Relaxed structures from a DFT study of the ligand transfer O* + SO2Cl2 → O-SO2Cl* + Cl*, which hands Cl to a top Hf atom (originally bonded to 5 O) on bare amorphous HfO2

They can include metastable forms and reference structures, such as a clean host or a free molecule. Learned potentials proposed many of the starting structures, and made any amorphous part.

A slab (Cl2H6Hf28O61S), relaxed in r2SCAN+rVV10 with the first 49 atoms held:
98
Lattice="11.0452 0 0 -0.3012 10.8186 0 0 0 27.5" pbc="T T F"
H 3.936 6.808 6
O 4.147 7.473 6.655
H 0.503 1.544 7.021
H 2.618 3.776 7.005
O 1.034 0.885 7.479
O 1.971 3.436 7.627
H 6.892 8.544 7.691
O 1.544 9.102 7.869
O 9.528 8.735 8.066
Hf 3.057 7.979 8.209
H 4.377 10.627 8.22
O 2.018 6.307 8.3
O 4.565 9.685 8.312
O 6.901 8.257 8.61
Hf -0.088 9.996 8.559
O 10.165 4.413 8.75
Hf 2.333 1.742 8.914
O 4.261 1.958 8.916
Hf 1.026 4.792 8.981
H 6.879 6.044 8.958
O 9.872 0.572 9.287
O 6.962 5.309 9.578
O 7.571 2.533 9.751
Hf 8.725 8.243 9.782
O 1.72 0.124 9.932
Hf 5.617 9.168 10.042
O 1.548 3.061 10.13
Hf 8.717 4.309 10.109
O 3.958 7.954 10.117
Hf 5.618 2.347 10.356
O 9.403 6.454 10.389
O 10.53 9.066 10.431
O 5.564 0.263 10.567
Hf 8.797 1.012 10.78
O 7.66 9.826 10.836
O 0.983 5.385 10.872
O 5.046 4.194 10.951
O 6.887 7.56 10.973
O 9.74 2.813 11.215
Hf 6.206 5.764 11.69
O 1.466 8.172 11.661
Hf 0.733 10.249 11.7
Hf -0.152 6.857 11.828
Hf 0.517 3.438 11.92
O 7.726 4.499 11.956
O 4.279 2.079 12.061
O 6.846 1.814 12.203
Hf 3.387 7.977 12.179
O 5.192 9.052 12.168
O 9.956 0.17 12.285
O 4.138 6.126 12.342
O 0.989 1.494 12.37
O 2.831 10.194 12.509
Hf 5.129 0.286 12.627
O 10.291 5.046 12.588
Hf 3.974 3.952 12.741
O 9.416 8.078 12.848
Hf 7.381 8.722 12.75
O 2.005 4.166 13.198
O 6.745 6.899 13.415
O 5.719 4.435 13.649
O 6.666 10.438 13.583
Hf 7.408 3.093 13.651
O 0.487 9.893 13.775
O 0.482 6.826 13.888
Hf 10.748 1.031 14.021
O -0.073 3.121 14.197
O 3.051 8.142 14.261
O 8.751 1.652 14.383
O 4.453 0.336 14.498
O 3.754 2.972 14.605
Hf 10.311 5.11 14.568
O 8.338 4.691 14.702
Hf 10.237 8.56 14.801
O 7.927 8.668 14.941
Hf 2.363 10.194 14.862
O 1.543 1.243 15.079
Hf 1.881 3.309 15.111
O 6.275 2.459 15.183
Hf 7.534 6.524 15.202
Hf 1.96 6.798 15.289
Hf 7.651 10.784 15.271
O 9.684 10.44 15.451
O 3.358 5.316 15.621
O 9.541 6.764 15.614
Hf 5.054 4.186 15.816
O 0.842 5.017 15.803
O 0.977 8.424 15.956
Hf 4.951 1.082 16.326
O 6.245 5.729 16.371
O 3.119 10.63 16.648
O 6.651 0.127 16.7
O 10.207 2.237 17.171
O 4.602 2.854 17.19
O 1.555 2.821 17.409
S 0.377 2.156 17.906
Cl 0.825 0.269 18.27
Cl 0.076 2.898 19.746

A slab (Cl2H6Hf28O61S), relaxed in r2SCAN+rVV10 with the first 49 atoms held:
98
Lattice="11.0452 0 0 -0.3012 10.8186 0 0 0 27.5" pbc="T T F"
H 3.936 6.808 6
O 4.147 7.473 6.655
H 0.503 1.544 7.021
H 2.618 3.776 7.005
O 1.034 0.885 7.479
O 1.971 3.436 7.627
H 6.892 8.544 7.691
O 1.544 9.102 7.869
O 9.528 8.735 8.066
Hf 3.057 7.979 8.209
H 4.377 10.627 8.22
O 2.018 6.307 8.3
O 4.565 9.685 8.312
O 6.901 8.257 8.61
Hf -0.088 9.996 8.559
O 10.165 4.413 8.75
Hf 2.333 1.742 8.914
O 4.261 1.958 8.916
Hf 1.026 4.792 8.981
H 6.879 6.044 8.958
O 9.872 0.572 9.287
O 6.962 5.309 9.578
O 7.571 2.533 9.751
Hf 8.725 8.243 9.782
O 1.72 0.124 9.932
Hf 5.617 9.168 10.042
O 1.548 3.061 10.13
Hf 8.717 4.309 10.109
O 3.958 7.954 10.117
Hf 5.618 2.347 10.356
O 9.403 6.454 10.389
O 10.53 9.066 10.431
O 5.564 0.263 10.567
Hf 8.797 1.012 10.78
O 7.66 9.826 10.836
O 0.983 5.385 10.872
O 5.046 4.194 10.951
O 6.887 7.56 10.973
O 9.74 2.813 11.215
Hf 6.206 5.764 11.69
O 1.466 8.172 11.661
Hf 0.733 10.249 11.7
Hf -0.152 6.857 11.828
Hf 0.517 3.438 11.92
O 7.726 4.499 11.956
O 4.279 2.079 12.061
O 6.846 1.814 12.203
Hf 3.387 7.977 12.179
O 5.192 9.052 12.168
O 9.944 0.169 12.29
O 4.139 6.123 12.341
O 0.98 1.494 12.367
O 2.83 10.194 12.485
Hf 5.105 0.277 12.628
O 10.295 5.046 12.59
Hf 3.979 3.95 12.747
Hf 7.38 8.724 12.748
O 9.419 8.078 12.855
O 2.009 4.155 13.194
O 6.748 6.899 13.414
Hf 7.413 3.092 13.646
O 6.661 10.437 13.581
O 5.724 4.437 13.651
O 0.483 9.897 13.773
O 0.493 6.823 13.889
Hf 10.74 1.024 14.018
O -0.086 3.118 14.203
O 3.061 8.146 14.258
O 8.748 1.653 14.405
O 4.447 0.303 14.507
O 3.759 2.961 14.625
Hf 10.322 5.117 14.57
O 8.35 4.693 14.702
Hf 10.244 8.568 14.804
O 7.926 8.667 14.943
Hf 2.341 10.196 14.914
O 1.538 1.24 15.063
Hf 1.87 3.285 15.097
O 6.277 2.47 15.179
Hf 7.548 6.53 15.198
Hf 1.977 6.803 15.283
Hf 7.64 10.775 15.27
O 9.677 10.442 15.452
O 3.387 5.341 15.595
O 9.555 6.77 15.618
Hf 5.068 4.209 15.811
O 0.856 5.008 15.807
O 1.006 8.448 15.937
Hf 4.946 1.109 16.313
O 6.263 5.739 16.374
O 6.634 0.137 16.694
O 3.095 10.696 16.677
O 4.642 2.887 17.211
O 1.766 2.858 17.349
S 1.988 3.567 18.583
O 2.652 4.813 18.637
Cl 0.155 3.783 19.395
Cl 2.823 2.265 19.835

A slab (Cl2H6Hf28O61S), relaxed in r2SCAN+rVV10 with the first 49 atoms held:
98
Lattice="11.0452 0 0 -0.3012 10.8186 0 0 0 27.5" pbc="T T F"
H 3.936 6.808 6
O 4.147 7.473 6.655
H 0.503 1.544 7.021
H 2.618 3.776 7.005
O 1.034 0.885 7.479
O 1.971 3.436 7.627
H 6.892 8.544 7.691
O 1.544 9.102 7.869
O 9.528 8.735 8.066
Hf 3.057 7.979 8.209
H 4.377 10.627 8.22
O 2.018 6.307 8.3
O 4.565 9.685 8.312
O 6.901 8.257 8.61
Hf -0.088 9.996 8.559
O 10.165 4.413 8.75
Hf 2.333 1.742 8.914
O 4.261 1.958 8.916
Hf 1.026 4.792 8.981
H 6.879 6.044 8.958
O 9.872 0.572 9.287
O 6.962 5.309 9.578
O 7.571 2.533 9.751
Hf 8.725 8.243 9.782
O 1.72 0.124 9.932
Hf 5.617 9.168 10.042
O 1.548 3.061 10.13
Hf 8.717 4.309 10.109
O 3.958 7.954 10.117
Hf 5.618 2.347 10.356
O 9.403 6.454 10.389
O 10.53 9.066 10.431
O 5.564 0.263 10.567
Hf 8.797 1.012 10.78
O 7.66 9.826 10.836
O 0.983 5.385 10.872
O 5.046 4.194 10.951
O 6.887 7.56 10.973
O 9.74 2.813 11.215
Hf 6.206 5.764 11.69
O 1.466 8.172 11.661
Hf 0.733 10.249 11.7
Hf -0.152 6.857 11.828
Hf 0.517 3.438 11.92
O 7.726 4.499 11.956
O 4.279 2.079 12.061
O 6.846 1.814 12.203
Hf 3.387 7.977 12.179
O 5.192 9.052 12.168
O 9.943 0.171 12.293
O 4.135 6.124 12.343
O 0.98 1.492 12.364
O 2.83 10.197 12.498
Hf 5.114 0.28 12.628
O 10.291 5.043 12.587
Hf 3.974 3.952 12.742
Hf 7.381 8.722 12.749
O 9.415 8.077 12.853
O 2.004 4.159 13.2
O 6.746 6.898 13.415
O 5.72 4.436 13.647
O 6.664 10.437 13.582
Hf 7.403 3.093 13.651
O 0.482 9.894 13.774
O 0.484 6.825 13.882
Hf 10.745 1.025 14.019
O -0.078 3.116 14.205
O 3.062 8.148 14.255
O 8.747 1.656 14.411
O 4.455 0.329 14.507
O 3.756 2.975 14.608
Hf 10.319 5.112 14.564
O 8.346 4.687 14.702
Hf 10.244 8.563 14.808
O 7.925 8.664 14.947
Hf 2.353 10.201 14.89
O 1.551 1.242 15.055
Hf 1.88 3.293 15.111
O 6.279 2.479 15.2
Hf 7.542 6.524 15.201
Hf 1.974 6.804 15.274
Hf 7.644 10.771 15.273
O 9.681 10.443 15.454
O 3.374 5.338 15.626
O 9.548 6.761 15.618
Hf 5.054 4.196 15.821
O 0.857 5.018 15.79
O 0.991 8.426 15.942
Hf 4.94 1.092 16.334
O 6.267 5.721 16.379
O 6.648 0.143 16.701
O 3.104 10.654 16.661
O 4.583 2.869 17.192
O 1.487 2.826 17.374
Cl 9.734 3.096 17.426
S 0.481 3.054 18.374
Cl 0.656 4.937 19.019
O 0.385 2.187 19.485

A slab (Cl2H6Hf28O61S), relaxed in r2SCAN+rVV10 with the first 49 atoms held:
98
Lattice="11.0452 0 0 -0.3012 10.8186 0 0 0 27.5" pbc="T T F"
H 3.936 6.808 6
O 4.147 7.473 6.655
H 0.503 1.544 7.021
H 2.618 3.776 7.005
O 1.034 0.885 7.479
O 1.971 3.436 7.627
H 6.892 8.544 7.691
O 1.544 9.102 7.869
O 9.528 8.735 8.066
Hf 3.057 7.979 8.209
H 4.377 10.627 8.22
O 2.018 6.307 8.3
O 4.565 9.685 8.312
O 6.901 8.257 8.61
Hf -0.088 9.996 8.559
O 10.165 4.413 8.75
Hf 2.333 1.742 8.914
O 4.261 1.958 8.916
Hf 1.026 4.792 8.981
H 6.879 6.044 8.958
O 9.872 0.572 9.287
O 6.962 5.309 9.578
O 7.571 2.533 9.751
Hf 8.725 8.243 9.782
O 1.72 0.124 9.932
Hf 5.617 9.168 10.042
O 1.548 3.061 10.13
Hf 8.717 4.309 10.109
O 3.958 7.954 10.117
Hf 5.618 2.347 10.356
O 9.403 6.454 10.389
O 10.53 9.066 10.431
O 5.564 0.263 10.567
Hf 8.797 1.012 10.78
O 7.66 9.826 10.836
O 0.983 5.385 10.872
O 5.046 4.194 10.951
O 6.887 7.56 10.973
O 9.74 2.813 11.215
Hf 6.206 5.764 11.69
O 1.466 8.172 11.661
Hf 0.733 10.249 11.7
Hf -0.152 6.857 11.828
Hf 0.517 3.438 11.92
O 7.726 4.499 11.956
O 4.279 2.079 12.061
O 6.846 1.814 12.203
Hf 3.387 7.977 12.179
O 5.192 9.052 12.168
O 9.911 0.169 12.291
O 0.955 1.474 12.335
O 4.163 6.134 12.303
O 10.331 5.041 12.623
O 2.802 10.21 12.576
Hf 5.144 0.297 12.685
Hf 7.397 8.728 12.743
Hf 4.01 3.965 12.786
O 9.412 8.067 12.842
O 2.049 4.019 13.157
O 6.779 6.908 13.409
Hf 7.522 3.151 13.584
O 5.795 4.449 13.617
O 6.664 10.448 13.599
O 0.445 9.884 13.675
O 0.496 6.855 13.939
Hf 10.741 1.036 13.999
O -0.048 3.107 14.244
O 3.082 8.119 14.222
O 8.756 1.655 14.379
Hf 10.434 5.159 14.615
O 4.435 0.151 14.661
O 3.863 2.835 14.69
O 8.429 4.738 14.682
Hf 2.251 10.076 14.667
Hf 10.298 8.548 14.807
O 7.959 8.679 14.94
O 1.589 1.145 14.97
Hf 1.933 3.216 15.108
O 3.488 5.302 15.099
O 6.385 2.609 15.158
Hf 7.634 6.575 15.184
Hf 7.7 10.771 15.27
O 9.725 10.454 15.417
Hf 2.142 6.785 15.465
Hf 5.148 4.379 15.744
O 9.627 6.792 15.683
O 1.011 4.985 15.797
O 1.082 8.68 15.78
Hf 5.118 1.418 16.171
O 6.305 5.875 16.35
O 6.681 0.301 16.644
O 3.264 0.566 17.097
O 1.945 2.626 17.218
O 4.816 3.093 17.179
Cl 3.06 7.149 17.622
S 2.154 1.285 17.804
O 0.987 0.499 17.973
Cl 2.928 1.687 19.614

A slab (Cl2H6Hf28O61S), relaxed in r2SCAN+rVV10 with the first 49 atoms held:
98
Lattice="11.0452 0 0 -0.3012 10.8186 0 0 0 27.5" pbc="T T F"
H 3.936 6.808 6
O 4.147 7.473 6.655
H 0.503 1.544 7.021
H 2.618 3.776 7.005
O 1.034 0.885 7.479
O 1.971 3.436 7.627
H 6.892 8.544 7.691
O 1.544 9.102 7.869
O 9.528 8.735 8.066
Hf 3.057 7.979 8.209
H 4.377 10.627 8.22
O 2.018 6.307 8.3
O 4.565 9.685 8.312
O 6.901 8.257 8.61
Hf -0.088 9.996 8.559
O 10.165 4.413 8.75
Hf 2.333 1.742 8.914
O 4.261 1.958 8.916
Hf 1.026 4.792 8.981
H 6.879 6.044 8.958
O 9.872 0.572 9.287
O 6.962 5.309 9.578
O 7.571 2.533 9.751
Hf 8.725 8.243 9.782
O 1.72 0.124 9.932
Hf 5.617 9.168 10.042
O 1.548 3.061 10.13
Hf 8.717 4.309 10.109
O 3.958 7.954 10.117
Hf 5.618 2.347 10.356
O 9.403 6.454 10.389
O 10.53 9.066 10.431
O 5.564 0.263 10.567
Hf 8.797 1.012 10.78
O 7.66 9.826 10.836
O 0.983 5.385 10.872
O 5.046 4.194 10.951
O 6.887 7.56 10.973
O 9.74 2.813 11.215
Hf 6.206 5.764 11.69
O 1.466 8.172 11.661
Hf 0.733 10.249 11.7
Hf -0.152 6.857 11.828
Hf 0.517 3.438 11.92
O 7.726 4.499 11.956
O 4.279 2.079 12.061
O 6.846 1.814 12.203
Hf 3.387 7.977 12.179
O 5.192 9.052 12.168
O 4.171 6.161 12.223
O 9.89 0.187 12.336
O 0.952 1.46 12.391
Hf 5.117 0.304 12.647
O 10.335 5.019 12.625
O 2.805 10.204 12.574
Hf 3.959 4.013 12.724
Hf 7.388 8.735 12.739
O 9.425 8.073 12.84
O 2.003 3.942 13.172
O 6.784 6.912 13.404
Hf 7.414 3.2 13.647
O 5.762 4.508 13.59
O 6.638 10.437 13.592
O 0.468 9.912 13.724
O 0.509 6.804 13.908
Hf 10.742 1.053 14.053
O 3.087 8.141 14.226
O -0.047 3.075 14.338
O 8.67 1.679 14.418
O 3.948 2.834 14.427
O 4.416 0.268 14.611
Hf 10.459 5.094 14.615
O 8.44 4.72 14.66
O 3.425 5.375 14.667
Hf 2.282 10.037 14.718
Hf 10.266 8.545 14.794
O 7.962 8.664 14.942
Hf 2.094 3.204 15.148
O 1.67 1.171 15.167
Hf 7.643 6.556 15.169
Hf 7.655 10.778 15.259
Hf 2.091 6.774 15.397
O 9.709 10.457 15.435
O 6.282 2.943 15.454
Hf 4.921 4.588 15.681
O 9.64 6.761 15.657
O 1.073 4.947 15.802
O 1.03 8.549 15.791
Hf 4.931 1.573 16.046
O 6.272 5.907 16.321
O 6.564 0.473 16.476
O 3.738 3.276 16.711
O 3.165 9.837 16.738
Cl 3.366 6.534 17.443
O 4.115 0.95 17.967
S 3.274 10.395 18.099
Cl 4.778 9.353 18.942
O 2.133 10.273 18.928

A slab (Cl2H6Hf28O61S), relaxed in r2SCAN+rVV10 with the first 49 atoms held:
98
Lattice="11.0452 0 0 -0.3012 10.8186 0 0 0 27.5" pbc="T T F"
H 3.936 6.808 6
O 4.147 7.473 6.655
H 0.503 1.544 7.021
H 2.618 3.776 7.005
O 1.034 0.885 7.479
O 1.971 3.436 7.627
H 6.892 8.544 7.691
O 1.544 9.102 7.869
O 9.528 8.735 8.066
Hf 3.057 7.979 8.209
H 4.377 10.627 8.22
O 2.018 6.307 8.3
O 4.565 9.685 8.312
O 6.901 8.257 8.61
Hf -0.088 9.996 8.559
O 10.165 4.413 8.75
Hf 2.333 1.742 8.914
O 4.261 1.958 8.916
Hf 1.026 4.792 8.981
H 6.879 6.044 8.958
O 9.872 0.572 9.287
O 6.962 5.309 9.578
O 7.571 2.533 9.751
Hf 8.725 8.243 9.782
O 1.72 0.124 9.932
Hf 5.617 9.168 10.042
O 1.548 3.061 10.13
Hf 8.717 4.309 10.109
O 3.958 7.954 10.117
Hf 5.618 2.347 10.356
O 9.403 6.454 10.389
O 10.53 9.066 10.431
O 5.564 0.263 10.567
Hf 8.797 1.012 10.78
O 7.66 9.826 10.836
O 0.983 5.385 10.872
O 5.046 4.194 10.951
O 6.887 7.56 10.973
O 9.74 2.813 11.215
Hf 6.206 5.764 11.69
O 1.466 8.172 11.661
Hf 0.733 10.249 11.7
Hf -0.152 6.857 11.828
Hf 0.517 3.438 11.92
O 7.726 4.499 11.956
O 4.279 2.079 12.061
O 6.846 1.814 12.203
Hf 3.387 7.977 12.179
O 5.192 9.052 12.168
O 4.173 6.161 12.236
O 9.887 0.185 12.332
O 0.946 1.462 12.378
Hf 5.118 0.302 12.648
O 10.336 5.032 12.628
O 2.798 10.211 12.572
Hf 3.957 4.006 12.725
Hf 7.391 8.73 12.741
O 9.428 8.076 12.847
O 2.001 3.962 13.169
O 6.786 6.905 13.407
Hf 7.413 3.182 13.65
O 5.763 4.486 13.602
O 6.648 10.433 13.591
O 0.463 9.907 13.721
O 0.508 6.822 13.923
Hf 10.733 1.058 14.045
O 3.095 8.156 14.232
O -0.062 3.085 14.313
O 8.666 1.67 14.429
O 3.931 2.824 14.418
O 4.433 0.238 14.602
Hf 10.458 5.098 14.617
O 8.437 4.711 14.665
O 3.44 5.368 14.701
Hf 2.261 10.059 14.722
Hf 10.271 8.541 14.801
O 7.962 8.654 14.946
O 1.627 1.185 15.116
Hf 2.087 3.199 15.142
Hf 7.632 6.539 15.176
Hf 7.656 10.761 15.264
O 6.26 2.854 15.443
Hf 2.107 6.776 15.393
O 9.709 10.449 15.433
Hf 4.927 4.513 15.674
O 9.633 6.76 15.665
O 1.073 4.952 15.797
O 1.068 8.585 15.805
Hf 4.926 1.479 16.101
O 6.263 5.852 16.314
O 6.562 0.402 16.506
O 3.706 3.221 16.704
O 3.05 10.443 16.799
Cl 3.347 6.63 17.459
S 3.269 0.158 18.198
O 4.37 1.132 18.261
O 1.981 0.578 18.614
Cl 3.539 9.463 19.375
